Relaxed point defects in MgBeSe2 (I-42d)

Each is one defect in a periodic cell, named by the atoms that it adds and removes. Nearby atoms may have rearranged, and its site needn't be the most stable one. Unless it was free, the lattice is the bulk crystal's, which may come from another functional.

One Mg vacancy (Be16Mg15Se32), relaxed in r2SCAN+rVV10:
63
Lattice="-11.2649 0 0 0 -11.2649 0 16.8973 16.8973 10.6607" pbc="T T T"
Mg -11.194 -5.625 0
Mg -5.57 0 0.035
Be -2.85 -2.743 0.058
Be -8.396 -2.576 0.248
Se -9.407 1.042 1.048
Se -7.366 -7.099 1.298
Se -1.653 -7.019 1.278
Se -3.969 -4.288 1.28
Se -1.696 -1.349 1.258
Se -3.946 1.441 1.339
Se 1.665 -4.146 1.359
Se -7.046 -1.461 1.547
Mg -0.065 2.574 2.349
Be 2.746 -5.671 2.636
Be -2.794 -5.639 2.638
Mg -0.091 -2.724 2.604
Be -2.811 -0.065 2.616
Mg -5.636 2.814 2.628
Be 2.951 -0.109 2.738
Mg -5.476 -2.96 2.819
Se 1.281 4.356 3.834
Se 4.191 -4.573 3.997
Se -1.415 -4.471 3.98
Se 1.425 -1.158 3.996
Se -1.385 1.118 3.955
Se 4.204 1.197 4.027
Se -4.226 4.474 3.961
Se -4.194 -1.149 4.063
Mg -2.779 2.826 5.247
Be 0.021 0.013 5.319
Be 5.614 -0.035 5.32
Mg 2.706 2.853 5.304
Be -0.047 5.592 5.284
Be 5.645 5.596 5.305
Mg 2.82 8.415 5.317
Mg 8.466 8.428 5.385
Se 6.794 1.427 6.632
Se 1.182 6.968 6.623
Se 1.111 1.428 6.699
Se 4.428 4.238 6.656
Se 10.033 4.249 6.69
Se 6.746 7.01 6.666
Se 4.465 9.859 6.66
Se 10.133 9.884 6.668
Be 5.253 2.541 7.656
Be 11.338 8.453 7.924
Be 11.203 2.854 8.014
Be 5.55 8.405 8.032
Mg 2.804 11.267 8.008
Mg 8.451 11.285 8.025
Mg 2.872 5.698 8.144
Mg 8.4 5.683 8.1
Se 12.654 3.961 9.311
Se 9.976 7.298 9.26
Se 7.059 9.564 9.304
Se 12.641 9.631 9.317
Se 4.257 12.955 9.346
Se 4.299 7.295 9.441
Se 9.712 13.084 9.367
Se 7.075 16.056 10.194
Be 8.542 8.398 10.509
Be 14.107 8.459 10.586
Mg 11.167 11.304 10.614
